Relaxed surfaces of RuIr2Zn9 (P63/mmc)

Miller indices refer to the conventional cell with roughly a = 5.4 Å, c = 13.0 Å. A slab's termination, or an adsorbate's site, needn't be the most stable one. Unless it was free, the lattice is the bulk crystal's, which may come from another functional.

A (0001) slab with C added as an adsorbate (1 C, 12 Ir, 6 Ru and 54 Zn atoms), relaxed in r2SCAN with the first 36 atoms held:
73
Lattice="0 9.2747 0 -8.0322 4.6374 0 0 0 25.4038" pbc="T T F"
Zn -1.32 0.762 5.871
Zn -2.677 3.113 5.871
Zn -6.712 5.399 5.871
Zn -3.997 5.399 5.871
Zn -1.357 5.399 5.871
Zn -5.355 7.751 5.871
Zn 0 7.751 5.871
Zn -6.675 10.037 5.871
Zn -4.035 10.037 5.871
Ir -5.355 3.092 6.192
Ir 0 3.092 6.192
Ir -2.677 7.729 6.192
Ru -2.677 1.546 8.016
Ru -5.355 6.183 8.016
Ru 0 6.183 8.016
Zn 0 1.548 8.228
Zn -6.691 3.863 8.228
Zn -4.018 3.863 8.228
Zn -1.337 3.863 8.228
Zn -2.677 6.186 8.228
Zn -6.696 8.501 8.228
Zn -4.014 8.501 8.228
Zn -1.341 8.501 8.228
Zn -5.355 10.823 8.228
Zn -1.378 0.795 10.328
Zn -2.677 3.046 10.328
Zn -6.654 5.433 10.328
Zn -4.055 5.433 10.328
Zn -1.3 5.433 10.328
Zn -5.355 7.684 10.328
Zn 0 7.684 10.328
Zn -6.733 10.07 10.328
Zn -3.977 10.07 10.328
Ir -5.355 3.092 10.402
Ir 0 3.092 10.402
Ir -2.677 7.729 10.402
Ir -5.373 6.172 12.507
Ir -0.003 6.193 12.494
Ir -2.665 10.808 12.501
Zn -0.004 1.582 12.585
Zn -6.648 3.841 12.589
Zn -4.054 3.834 12.567
Zn -1.305 3.844 12.57
Zn -2.68 6.216 12.554
Zn -6.737 8.485 12.572
Zn -3.99 8.474 12.558
Zn -1.39 8.478 12.584
Zn -5.357 10.862 12.564
Zn -2.679 3.092 14.644
Zn -3.994 5.401 14.632
Zn -4.034 10.041 14.631
Zn -1.348 0.787 14.734
Zn -6.674 5.437 14.728
Zn -1.322 5.417 14.66
Zn -5.368 7.74 14.657
Zn -0.006 7.748 14.666
Zn -6.7 10.053 14.665
Ru -5.365 3.102 14.932
Ru -0.012 3.069 14.88
Ru -2.718 7.7 14.887
Ir -8.014 10.83 16.716
Ir -2.844 10.897 16.711
Ir -5.133 6.309 16.787
Zn -6.79 3.924 17.014
Zn -3.979 3.923 17
Zn -1.355 3.919 17.018
Zn -1.359 8.5 16.97
Zn -4.003 8.61 17.036
Zn -2.548 6.194 17.09
Zn -6.749 8.501 17.062
Zn -5.425 10.826 17.072
Zn -0.569 1.545 17.593
C -6.687 6.141 17.704

A (0001) slab with C added as an adsorbate (1 C, 12 Ir, 6 Ru and 54 Zn atoms), relaxed in r2SCAN with the first 36 atoms held:
73
Lattice="0 9.2747 0 -8.0322 4.6374 0 0 0 25.4038" pbc="T T F"
Zn -1.32 0.762 5.871
Zn -2.677 3.113 5.871
Zn -6.712 5.399 5.871
Zn -3.997 5.399 5.871
Zn -1.357 5.399 5.871
Zn -5.355 7.751 5.871
Zn 0 7.751 5.871
Zn -6.675 10.037 5.871
Zn -4.035 10.037 5.871
Ir -5.355 3.092 6.192
Ir 0 3.092 6.192
Ir -2.677 7.729 6.192
Ru -2.677 1.546 8.016
Ru -5.355 6.183 8.016
Ru 0 6.183 8.016
Zn 0 1.548 8.228
Zn -6.691 3.863 8.228
Zn -4.018 3.863 8.228
Zn -1.337 3.863 8.228
Zn -2.677 6.186 8.228
Zn -6.696 8.501 8.228
Zn -4.014 8.501 8.228
Zn -1.341 8.501 8.228
Zn -5.355 10.823 8.228
Zn -1.378 0.795 10.328
Zn -2.677 3.046 10.328
Zn -6.654 5.433 10.328
Zn -4.055 5.433 10.328
Zn -1.3 5.433 10.328
Zn -5.355 7.684 10.328
Zn 0 7.684 10.328
Zn -6.733 10.07 10.328
Zn -3.977 10.07 10.328
Ir -5.355 3.092 10.402
Ir 0 3.092 10.402
Ir -2.677 7.729 10.402
Ir -2.694 1.555 12.522
Zn -8.029 6.214 12.55
Ir -5.348 6.187 12.489
Ir 0 6.175 12.489
Zn -1.363 8.484 12.55
Zn -6.648 3.839 12.586
Zn -4.065 3.84 12.602
Zn -1.311 3.83 12.569
Zn -2.687 6.23 12.568
Zn -6.739 8.487 12.568
Zn -3.972 8.496 12.569
Zn -5.358 10.875 12.602
Zn -1.325 0.765 14.632
Zn -6.687 5.406 14.643
Zn -1.357 5.405 14.63
Zn -5.359 7.747 14.63
Zn -8.025 12.363 14.643
Zn -2.698 3.085 14.719
Zn -4.034 5.407 14.695
Zn -6.7 10.065 14.695
Zn -4.021 10.068 14.719
Ru -0.011 3.08 14.87
Ru -2.673 7.745 14.87
Ru -5.351 3.09 15.025
Ir -5.436 6.242 16.703
Ir -0.092 6.224 16.703
Ir -2.708 1.564 16.869
Zn -0.034 1.562 17.019
Zn -6.832 3.944 17.023
Zn -1.347 3.949 16.96
Zn -2.722 6.194 17.028
Zn -6.725 8.535 17.028
Zn -4.094 8.467 16.96
Zn -1.37 8.523 17.019
Zn -4.21 4.093 17.297
Zn -5.65 10.874 17.297
C -3.842 2.218 18.09

A (0001) slab with C added as an adsorbate (1 C, 12 Ir, 6 Ru and 54 Zn atoms), relaxed in r2SCAN with the first 36 atoms held:
73
Lattice="0 9.2747 0 -8.0322 4.6374 0 0 0 25.4038" pbc="T T F"
Zn -1.32 0.762 5.871
Zn -2.677 3.113 5.871
Zn -6.712 5.399 5.871
Zn -3.997 5.399 5.871
Zn -1.357 5.399 5.871
Zn -5.355 7.751 5.871
Zn 0 7.751 5.871
Zn -6.675 10.037 5.871
Zn -4.035 10.037 5.871
Ir -5.355 3.092 6.192
Ir 0 3.092 6.192
Ir -2.677 7.729 6.192
Ru -2.677 1.546 8.016
Ru -5.355 6.183 8.016
Ru 0 6.183 8.016
Zn 0 1.548 8.228
Zn -6.691 3.863 8.228
Zn -4.018 3.863 8.228
Zn -1.337 3.863 8.228
Zn -2.677 6.186 8.228
Zn -6.696 8.501 8.228
Zn -4.014 8.501 8.228
Zn -1.341 8.501 8.228
Zn -5.355 10.823 8.228
Zn -1.378 0.795 10.328
Zn -2.677 3.046 10.328
Zn -6.654 5.433 10.328
Zn -4.055 5.433 10.328
Zn -1.3 5.433 10.328
Zn -5.355 7.684 10.328
Zn 0 7.684 10.328
Zn -6.733 10.07 10.328
Zn -3.977 10.07 10.328
Ir -5.355 3.092 10.402
Ir 0 3.092 10.402
Ir -2.677 7.729 10.402
Ir -2.678 1.546 12.5
Ir 0 6.183 12.5
Zn -6.659 3.846 12.562
Zn -4.05 3.847 12.563
Zn -1.303 3.843 12.565
Zn -8.031 6.222 12.563
Ir -5.355 6.183 12.555
Zn -2.679 6.221 12.563
Zn -6.728 8.481 12.563
Zn -3.981 8.481 12.562
Zn -1.374 8.481 12.564
Zn -5.355 10.862 12.564
Zn -1.332 0.773 14.654
Zn -2.681 3.096 14.654
Zn -6.685 5.414 14.707
Zn -4.025 5.415 14.709
Zn -1.345 5.41 14.654
Zn -5.354 7.722 14.704
Zn -6.69 10.041 14.654
Zn -4.019 10.041 14.654
Zn -8.028 12.371 14.654
Ru -5.354 3.109 14.862
Ru -8.016 7.719 14.866
Ru -2.693 7.719 14.863
Ir -2.677 1.545 16.692
Ir 0 6.182 16.692
Zn -0.051 1.525 17.005
Zn -3.975 3.83 17.004
Zn -1.359 3.875 17.017
Zn -2.627 6.163 17.005
Zn -1.318 8.511 17.017
Zn -6.702 8.555 17.005
Zn -4.007 8.554 17.003
Zn -5.354 10.797 17.017
Zn -6.735 13.104 17.003
Ir -5.355 6.182 17.252
C -5.363 6.191 18.96

A (0001) slab (12 Ir, 6 Ru and 54 Zn atoms), relaxed in r2SCAN with the first 36 atoms held:
72
Lattice="0 9.2747 0 -8.0322 4.6374 0 0 0 25.4038" pbc="T T F"
Zn -1.32 0.762 5.871
Zn -2.677 3.113 5.871
Zn -6.712 5.399 5.871
Zn -3.997 5.399 5.871
Zn -1.357 5.399 5.871
Zn -5.355 7.751 5.871
Zn 0 7.751 5.871
Zn -6.675 10.037 5.871
Zn -4.035 10.037 5.871
Ir -5.355 3.092 6.192
Ir 0 3.092 6.192
Ir -2.677 7.729 6.192
Ru -2.677 1.546 8.016
Ru -5.355 6.183 8.016
Ru 0 6.183 8.016
Zn 0 1.548 8.228
Zn -6.691 3.863 8.228
Zn -4.018 3.863 8.228
Zn -1.337 3.863 8.228
Zn -2.677 6.186 8.228
Zn -6.696 8.501 8.228
Zn -4.014 8.501 8.228
Zn -1.341 8.501 8.228
Zn -5.355 10.823 8.228
Zn -1.378 0.795 10.328
Zn -2.677 3.046 10.328
Zn -6.654 5.433 10.328
Zn -4.055 5.433 10.328
Zn -1.3 5.433 10.328
Zn -5.355 7.684 10.328
Zn 0 7.684 10.328
Zn -6.733 10.07 10.328
Zn -3.977 10.07 10.328
Ir -5.355 3.092 10.402
Ir 0 3.092 10.402
Ir -2.677 7.729 10.402
Ir -2.676 1.544 12.504
Ir -5.354 6.182 12.504
Ir -8.031 10.819 12.504
Zn -6.653 3.84 12.579
Zn -4.054 3.84 12.578
Zn -1.298 3.84 12.579
Zn -8.031 6.228 12.578
Zn -2.676 6.227 12.578
Zn -6.731 8.478 12.577
Zn -3.976 8.478 12.579
Zn -1.377 8.478 12.578
Zn -5.354 10.864 12.578
Zn -2.675 3.086 14.678
Zn -6.689 5.409 14.677
Zn -4.017 5.408 14.676
Zn -1.334 5.409 14.678
Zn -5.354 7.723 14.678
Zn -6.694 10.046 14.677
Zn -4.012 10.047 14.678
Zn -1.339 10.046 14.677
Zn -8.031 12.36 14.678
Ru -8.031 7.726 14.895
Ru -2.676 7.726 14.891
Ru -5.353 12.363 14.892
Ir -5.35 6.179 16.712
Ir -8.029 10.817 16.713
Ir -2.674 10.817 16.713
Zn -6.708 3.872 17.039
Zn -3.995 3.871 17.037
Zn -1.352 3.871 17.04
Zn -8.028 6.16 17.038
Zn -2.674 6.16 17.037
Zn -6.672 8.508 17.039
Zn -4.03 8.508 17.037
Zn -1.318 8.508 17.038
Zn -5.351 10.797 17.037

A (0001) slab with CH3 added as an adsorbate (1 C, 3 H, 12 Ir, 6 Ru and 54 Zn atoms), relaxed in r2SCAN with the first 36 atoms held:
76
Lattice="0 9.2747 0 -8.0322 4.6374 0 0 0 25.4038" pbc="T T F"
Zn -1.32 0.762 5.871
Zn -2.677 3.113 5.871
Zn -6.712 5.399 5.871
Zn -3.997 5.399 5.871
Zn -1.357 5.399 5.871
Zn -5.355 7.751 5.871
Zn 0 7.751 5.871
Zn -6.675 10.037 5.871
Zn -4.035 10.037 5.871
Ir -5.355 3.092 6.192
Ir 0 3.092 6.192
Ir -2.677 7.729 6.192
Ru -2.677 1.546 8.016
Ru -5.355 6.183 8.016
Ru 0 6.183 8.016
Zn 0 1.548 8.228
Zn -6.691 3.863 8.228
Zn -4.018 3.863 8.228
Zn -1.337 3.863 8.228
Zn -2.677 6.186 8.228
Zn -6.696 8.501 8.228
Zn -4.014 8.501 8.228
Zn -1.341 8.501 8.228
Zn -5.355 10.823 8.228
Zn -1.378 0.795 10.328
Zn -2.677 3.046 10.328
Zn -6.654 5.433 10.328
Zn -4.055 5.433 10.328
Zn -1.3 5.433 10.328
Zn -5.355 7.684 10.328
Zn 0 7.684 10.328
Zn -6.733 10.07 10.328
Zn -3.977 10.07 10.328
Ir -5.355 3.092 10.402
Ir 0 3.092 10.402
Ir -2.677 7.729 10.402
Ir -2.676 1.545 12.518
Ir -5.353 6.182 12.492
Ir -8.031 10.82 12.492
Zn -0.003 1.585 12.574
Zn -6.649 3.839 12.571
Zn -4.047 3.84 12.574
Zn -1.305 3.84 12.574
Zn -2.676 6.233 12.571
Zn -6.736 8.476 12.571
Zn -3.978 8.485 12.574
Zn -1.374 8.485 12.574
Zn -5.349 10.86 12.574
Zn -1.344 0.776 14.693
Zn -2.675 3.081 14.693
Zn -6.684 5.405 14.658
Zn -4.014 5.417 14.658
Zn -1.336 5.417 14.658
Zn -5.359 7.723 14.658
Zn -6.698 10.043 14.658
Zn -4.006 10.051 14.693
Zn -8.023 12.361 14.658
Ru -5.341 3.084 14.894
Ru -0.008 3.084 14.893
Ru -2.675 7.739 14.893
Ir -5.352 6.181 16.706
Ir -8.029 10.819 16.706
Ir -2.675 1.544 16.84
Zn -6.704 3.871 17.031
Zn -4.005 3.903 16.998
Zn -1.343 3.903 16.997
Zn -7.998 6.154 16.997
Zn -2.674 6.166 17.03
Zn -6.677 8.508 17.03
Zn -4.052 8.486 16.997
Zn -1.297 8.487 16.997
Zn -5.383 10.792 16.998
C -2.676 1.545 19.009
H -3.557 2.054 19.398
H -1.796 2.054 19.399
H -2.677 9.803 19.399
